Relaxed structures from a DFT study of these cases:
- a full inhibitor layer of pyrrole (bound by pyrrole + OH* → C4H4N* + H2O) on amorphous Al2O3 with 7.2 OH per nm²
- an inhibitor layer of pyrrole (bound by pyrrole + OH* → C4H4N* + H2O) on amorphous Al2O3 with 7.2 OH per nm²

They can include metastable forms and reference structures, such as a clean host or a free molecule. Learned potentials proposed many of the starting structures, and made any amorphous part.

A slab (Al36C8H20N2O59), relaxed in r2SCAN+rVV10 with the first 52 atoms held:
125
Lattice="10.3634 0 0 -0.0736 10.699 0 0 0 30" pbc="T T F"
H 0.559 4.656 6
H 9.607 0.713 6.199
H 5.632 10.403 6.731
O 0.467 5.129 6.829
O 9.748 10.666 6.761
H 9.216 6.821 7.071
O 5.081 10.394 7.52
H 5.85 3.325 7.611
H 1.074 0.032 7.696
O 8.667 6.339 7.703
O 9.895 2.857 7.856
O 7.309 9.059 7.923
O 7.394 1.112 8.008
O 5.21 2.731 8.013
O 2.407 3.369 8.13
Al 9.449 4.684 8.081
Al 1.776 5.05 8.104
O 2.843 6.349 8.106
Al 8.641 10.293 8.097
O 1.708 0.529 8.281
Al 1.059 2.227 8.485
Al 5.694 1.061 8.626
O 7.882 4.029 8.639
O 9.609 8.793 8.656
Al 8.473 2.212 8.85
Al 5.698 9.097 8.78
Al 8.071 7.672 8.858
O 3.776 9.044 9.201
Al 3.864 3.176 9.336
O 0.419 4.942 9.326
O 9.387 0.712 9.424
Al 3.141 7.388 9.432
O 4.031 1.361 9.509
O 6.329 7.542 9.528
Al 2.936 10.63 9.5
O 5.972 10.427 9.972
Al 6.879 4.149 10.114
O 0.801 2.328 10.245
O 5.134 4.168 10.174
Al 10.305 8.272 10.16
O 1.593 7.613 10.329
O 9.011 7.104 10.36
O 7.605 2.534 10.503
O 2.728 4.054 10.619
Al 0.226 0.58 10.739
O 4.096 6.629 10.674
Al 0.954 4.024 10.781
O 1.936 10.629 10.955
O 7.274 5.504 11.122
Al 5.875 6.843 11.183
O 9.971 9.604 11.252
Al 4.009 4.947 11.604
Al 5.876 10.118 11.638
Al 8.886 5.932 11.698
O 10.079 4.593 11.943
Al 8.005 1.818 12.097
Al 2.011 7.286 12.092
O 9.716 1.285 12.195
O 6.374 8.459 12.202
O 4.387 10.565 12.504
O 6.868 0.546 12.589
O 2.486 5.646 12.585
O 5.247 5.965 12.614
O 0.319 7.476 12.705
Al 2.559 10.42 12.683
O 4.461 3.601 12.825
Al 10.113 9.172 12.903
O 2.776 8.552 13.069
O 7.57 3.108 13.177
O 2.314 1.471 13.327
O 8.653 5.967 13.507
O 0.916 10.262 13.516
Al 0.399 1.255 13.702
Al 5.995 3.372 13.808
Al 9.749 4.411 13.822
Al 3.511 2.56 13.869
Al 7.098 8.546 13.878
Al 5.411 0.26 14.016
O 8.847 8.652 13.974
O 0.132 2.906 14.241
Al 2.287 5.407 14.325
Al 5.166 6.173 14.315
O 5.082 1.919 14.522
Al 9.997 7.095 14.469
O 0.594 5.562 14.569
O 3.527 6.599 14.845
O 6.521 7.176 14.792
O 6.657 10.024 14.81
O 6.057 4.753 14.932
Al 2.903 8.353 14.934
O 3.944 9.977 14.929
O 9.476 0.827 14.965
O 2.855 3.83 14.964
Al 7.675 5.67 15.096
O 1.048 8.094 15.227
O 8.661 4.204 15.349
Al 9.264 2.549 15.654
Al 8.079 10.664 15.713
H 2.502 3.612 15.863
O 8.892 6.793 15.941
H 4.045 10.118 15.886
H 0.926 8.213 16.178
O 7.728 1.625 16.354
H 8.604 7.635 16.358
O 8.462 9.405 16.843
H 7.036 1.951 16.93
N 3.163 8.389 16.851
H 0.871 0.707 17.05
N 0.141 2.702 17.058
C 1.095 1.739 17.274
H 0.122 4.815 17.33
H 3.871 6.422 17.277
H 2.539 10.4 17.252
C 0.686 3.901 17.437
C 3.609 7.388 17.678
C 2.938 9.485 17.662
H 8.763 9.593 17.733
C 2.242 2.312 17.79
C 1.979 3.708 17.893
H 3.137 1.795 18.105
H 2.627 4.467 18.307
C 3.666 7.833 18.983
C 3.234 9.178 18.976
H 3.984 7.258 19.838
H 3.138 9.841 19.822
